Relaxed structures: Pbcm TlF(001) on I-42d CuGaSe2(101)

2 cells of TlF(001) on 2 of CuGaSe2(101), with [010] along [010]; the film is strained by +4.5% and +2.4% in the plane and −2.0% along its normal. The learned potential PET-MAD placed the film on the substrate, for up to three pairs of terminations. DFT then relaxed up to 6 Å on each side of the interface, with the rest of the substrate held and the rest of the film rigid, and the same atoms of each slab alone.

The interface (20 Cu, 32 F, 20 Ga, 40 Se and 32 Tl atoms), relaxed in r2SCAN+rVV10:
144
Lattice="5.5943 0 0 0 12.3769 0 0 0 57.6" pbc="T T F"
Se 3.815 1.667 6.805
Se 1.018 7.855 6.805
Cu 5.514 0.382 7.496
Cu 2.717 6.571 7.496
Cu 5.272 2.949 8.091
Cu 2.475 9.137 8.091
Se 4.3 5.226 8.388
Se 1.503 11.415 8.388
Ga 2.882 1.01 8.897
Ga 0.085 7.199 8.897
Se 1.42 2.841 9.642
Se 4.217 9.029 9.642
Ga 2.802 4.752 10.239
Ga 0.004 10.941 10.239
Se 4.192 0.419 10.877
Se 1.395 6.607 10.877
Cu 5.589 2.265 11.48
Cu 2.792 8.454 11.48
Se 4.217 4.126 12.104
Se 1.42 10.314 12.104
Cu 0 5.989 12.728
Cu 2.797 12.177 12.728
Se 1.399 1.654 13.332
Se 4.196 7.842 13.332
Ga 2.797 3.527 13.975
Ga 0 9.715 13.975
Se 1.377 5.39 14.599
Se 4.174 11.579 14.599
Ga 0 1.065 15.223
Ga 2.797 7.253 15.223
Se 4.196 2.938 15.866
Se 1.399 9.126 15.866
Cu 0 4.791 16.47
Cu 2.797 10.98 16.47
Se 1.42 0.466 17.094
Se 4.217 6.654 17.094
Cu 2.797 2.329 17.718
Cu 0 8.518 17.718
Se 1.399 4.183 18.323
Se 4.196 10.371 18.323
Ga 2.797 6.055 18.966
Ga 0 12.244 18.966
Se 4.174 1.73 19.589
Se 1.377 7.919 19.589
Ga 0 3.593 20.213
Ga 2.797 9.782 20.213
Se 4.196 5.466 20.856
Se 1.399 11.655 20.856
Cu 2.797 1.131 21.461
Cu 0 7.32 21.461
Se 1.42 2.994 22.085
Se 4.217 9.183 22.085
Cu 2.797 4.858 22.708
Cu 0 11.046 22.708
Se 4.196 0.523 23.313
Se 1.399 6.711 23.313
Ga 0 2.396 23.956
Ga 2.797 8.584 23.956
Se 4.174 4.259 24.58
Se 1.377 10.447 24.58
Ga 0 6.122 25.203
Ga 2.797 12.31 25.203
Se 1.399 1.793 25.855
Se 4.193 7.988 25.856
Cu 2.786 3.661 26.477
Cu 5.583 9.853 26.45
Se 1.407 5.54 27.067
Se 4.214 11.719 27.093
Cu 0.125 1.105 27.794
Cu 2.857 7.344 27.755
Se 4.316 3.027 28.209
Se 1.439 9.231 28.253
Ga 5.543 5.046 28.957
Ga 2.817 11.093 28.985
Ga 2.392 2.603 29.486
Se 4.103 6.785 29.717
Se 1.362 0.51 29.766
Ga 5.53 8.684 30.044
Se 1.471 4.373 30.664
Se 4.22 10.515 30.835
F 0.892 8.287 31.557
Tl 2.85 8.727 33.081
Tl 0.026 12.362 33.171
Tl 5.431 5.615 33.271
Tl 2.623 2.672 33.438
F 1.93 10.951 33.434
F 4.987 3.232 33.451
F 2.302 5.009 33.574
F 0.14 11.311 35.71
Tl 2.667 11.927 35.7
Tl 5.545 2.624 35.847
F 3.144 3.371 35.837
F 0.315 5.045 35.822
Tl 2.737 5.839 35.828
Tl 5.51 8.922 35.83
F 3.129 9.561 35.841
Tl 2.568 2.629 38.263
F 5.004 3.362 38.259
F 2.203 5.054 38.261
Tl 5.364 5.781 38.258
Tl 2.568 8.818 38.263
F 5.004 9.551 38.259
F 2.203 11.243 38.261
Tl 5.364 11.969 38.258
Tl 5.487 2.622 40.735
F 3.049 3.362 40.733
F 0.252 5.043 40.733
Tl 2.688 5.783 40.731
Tl 5.487 8.81 40.735
F 3.049 9.551 40.733
F 0.252 11.232 40.733
Tl 2.688 11.972 40.731
Tl 2.568 2.629 43.208
F 5.004 3.362 43.204
F 2.203 5.054 43.206
Tl 5.364 5.781 43.203
Tl 2.568 8.818 43.208
F 5.004 9.551 43.204
F 2.203 11.243 43.206
Tl 5.364 11.969 43.203
Tl 5.487 2.622 45.68
F 3.049 3.362 45.678
F 0.252 5.043 45.678
Tl 2.688 5.783 45.676
Tl 5.487 8.81 45.68
F 3.049 9.551 45.678
F 0.252 11.232 45.678
Tl 2.688 11.972 45.676
Tl 2.545 2.623 48.183
F 4.999 3.328 48.213
F 2.203 5.081 48.205
Tl 5.338 5.777 48.173
Tl 2.545 8.812 48.183
F 4.999 9.516 48.213
F 2.203 11.269 48.205
Tl 5.338 11.966 48.173
F 3.02 3.36 50.583
F 0.214 5.058 50.575
F 3.02 9.549 50.583
F 0.214 11.247 50.575
Tl 5.386 2.712 50.681
Tl 2.583 5.708 50.666
Tl 5.386 8.901 50.681
Tl 2.583 11.897 50.666

The strained slab of Pbcm TlF(001) alone (32 F and 32 Tl atoms), relaxed in r2SCAN+rVV10:
64
Lattice="5.5943 0 0 0 12.3769 0 0 0 30.72" pbc="T T F"
Tl 2.685 2.702 6.65
F 5.05 3.354 6.747
F 2.254 5.051 6.748
Tl 5.48 5.7 6.658
Tl 2.683 8.89 6.65
F 5.048 9.546 6.747
F 2.256 11.242 6.743
Tl 5.484 11.893 6.656
Tl 5.521 2.615 9.144
F 3.067 3.324 9.115
F 0.266 5.075 9.118
Tl 2.724 5.778 9.148
Tl 5.522 8.803 9.146
F 3.068 9.508 9.115
F 0.268 11.264 9.117
Tl 2.728 11.964 9.145
F 5.017 3.357 11.649
Tl 5.377 5.775 11.647
F 5.017 9.545 11.649
Tl 5.377 11.963 11.647
Tl 2.581 2.624 11.652
F 2.217 5.049 11.65
Tl 2.581 8.812 11.652
F 2.217 11.237 11.65
Tl 5.5 2.616 14.124
F 3.062 3.357 14.122
F 0.265 5.037 14.122
Tl 2.701 5.777 14.12
Tl 5.5 8.805 14.124
F 3.062 9.545 14.122
F 0.265 11.226 14.122
Tl 2.701 11.966 14.12
Tl 2.581 2.624 16.597
F 5.017 3.357 16.594
F 2.217 5.049 16.595
Tl 5.377 5.775 16.592
Tl 2.581 8.812 16.597
F 5.017 9.545 16.594
F 2.217 11.237 16.595
Tl 5.377 11.963 16.592
Tl 5.5 2.616 19.069
F 3.062 3.357 19.067
F 0.265 5.037 19.067
Tl 2.701 5.777 19.065
Tl 5.5 8.805 19.069
F 3.062 9.545 19.067
F 0.265 11.226 19.067
Tl 2.701 11.966 19.065
Tl 2.558 2.617 21.572
F 5.012 3.322 21.603
F 2.216 5.075 21.594
Tl 5.351 5.771 21.563
Tl 2.558 8.806 21.572
F 5.012 9.51 21.603
F 2.216 11.264 21.594
Tl 5.351 11.96 21.563
F 3.034 3.354 23.973
F 0.227 5.053 23.964
F 3.034 9.543 23.973
F 0.227 11.241 23.964
Tl 5.399 2.707 24.07
Tl 2.597 5.703 24.055
Tl 5.399 8.895 24.07
Tl 2.597 11.891 24.055

The interface (20 Cu, 32 F, 20 Ga, 40 Se and 32 Tl atoms), relaxed in r2SCAN+rVV10:
144
Lattice="5.5943 0 0 0 12.3769 0 0 0 57.6" pbc="T T F"
Se 4.212 5.305 6.867
Se 1.415 11.493 6.867
Se 1.314 2.914 7.878
Se 4.111 9.103 7.878
Ga 2.404 0.838 8.055
Ga 5.201 7.027 8.055
Ga 2.785 4.657 8.652
Ga 5.582 10.845 8.652
Se 4.281 0.423 9.431
Se 1.484 6.612 9.431
Cu 0.112 2.336 9.872
Cu 2.91 8.524 9.872
Se 4.198 4.105 10.569
Se 1.401 10.294 10.569
Cu 5.562 5.978 11.184
Cu 2.765 12.167 11.184
Se 1.393 1.666 11.803
Se 4.191 7.855 11.803
Ga 2.797 3.527 12.444
Ga 0 9.715 12.444
Se 1.377 5.39 13.067
Se 4.174 11.579 13.067
Ga 0 1.065 13.691
Ga 2.797 7.253 13.691
Se 4.196 2.938 14.334
Se 1.399 9.126 14.334
Cu 0 4.791 14.939
Cu 2.797 10.98 14.939
Se 1.42 0.466 15.563
Se 4.217 6.654 15.563
Cu 2.797 2.329 16.186
Cu 0 8.518 16.186
Se 1.399 4.183 16.791
Se 4.196 10.371 16.791
Ga 2.797 6.055 17.434
Ga 0 12.244 17.434
Se 4.174 1.73 18.058
Se 1.377 7.919 18.058
Ga 0 3.593 18.681
Ga 2.797 9.782 18.681
Se 4.196 5.466 19.325
Se 1.399 11.655 19.325
Cu 2.797 1.131 19.929
Cu 0 7.32 19.929
Se 1.42 2.994 20.553
Se 4.217 9.183 20.553
Cu 2.797 4.858 21.177
Cu 0 11.046 21.177
Se 4.196 0.523 21.781
Se 1.399 6.711 21.781
Ga 0 2.396 22.424
Ga 2.797 8.584 22.424
Se 4.174 4.259 23.048
Se 1.377 10.447 23.048
Ga 0 6.122 23.672
Ga 2.797 12.31 23.672
Se 1.399 1.806 24.315
Se 4.196 7.995 24.315
Cu 2.797 3.66 24.919
Cu 0 9.848 24.919
Se 1.42 5.523 25.543
Se 4.217 11.711 25.543
Cu 0 1.192 26.165
Cu 2.811 7.365 26.163
Se 1.43 9.236 26.735
Se 4.215 3.062 26.752
Ga 0.026 4.895 27.446
Ga 2.807 11.104 27.413
Se 1.445 0.643 27.99
Se 4.198 6.788 28.02
Ga 0.081 8.627 28.649
Ga 2.905 2.498 28.7
Se 4.332 10.597 29.256
Se 1.42 4.33 29.37
Cu 2.454 6.531 29.544
Cu 5.392 0.439 29.594
Cu 2.817 9.31 30.345
Se 3.85 1.73 30.718
Se 1.054 7.984 30.718
Cu 0.249 2.907 30.845
F 1.061 2.749 32.711
Tl 0.728 0.307 33.081
Tl 3.551 9.291 33.214
Tl 3.5 3.47 33.352
Tl 0.732 6.22 33.434
F 3.986 6.973 33.365
F 4.084 1.099 33.598
F 1.269 8.571 33.64
F 0.505 0.809 35.647
F 3.206 8.819 35.741
Tl 3.503 0.109 35.754
F 3.04 2.562 35.822
Tl 0.668 3.206 35.806
Tl 3.431 6.381 35.802
F 0.241 7.055 35.849
Tl 0.674 9.521 35.791
Tl 3.635 3.307 38.249
Tl 3.635 9.496 38.249
Tl 0.837 0.156 38.254
F 3.995 0.889 38.25
F 1.201 2.581 38.252
Tl 0.837 6.345 38.254
F 3.995 7.077 38.25
F 1.201 8.769 38.252
Tl 3.512 0.148 40.726
F 0.356 0.889 40.724
F 3.153 2.57 40.723
Tl 0.717 3.31 40.722
Tl 3.512 6.337 40.726
F 0.356 7.077 40.724
F 3.153 8.758 40.723
Tl 0.717 9.498 40.722
Tl 0.837 0.156 43.199
F 3.995 0.889 43.195
F 1.201 2.581 43.197
Tl 3.635 3.307 43.194
Tl 0.837 6.345 43.199
F 3.995 7.077 43.195
F 1.201 8.769 43.197
Tl 3.635 9.496 43.194
Tl 3.512 0.148 45.67
F 0.356 0.889 45.669
F 3.153 2.57 45.668
Tl 0.717 3.31 45.667
Tl 3.512 6.337 45.67
F 0.356 7.077 45.669
F 3.153 8.758 45.668
Tl 0.717 9.498 45.667
Tl 0.86 0.15 48.173
F 4 0.854 48.204
F 1.201 2.607 48.196
Tl 3.661 3.304 48.164
Tl 0.86 6.338 48.173
F 4 7.043 48.204
F 1.201 8.796 48.196
Tl 3.661 9.492 48.164
F 0.384 0.887 50.574
F 3.191 2.585 50.566
F 0.384 7.075 50.574
F 3.191 8.773 50.566
Tl 3.613 0.239 50.671
Tl 0.821 3.235 50.657
Tl 3.613 6.427 50.671
Tl 0.821 9.424 50.657
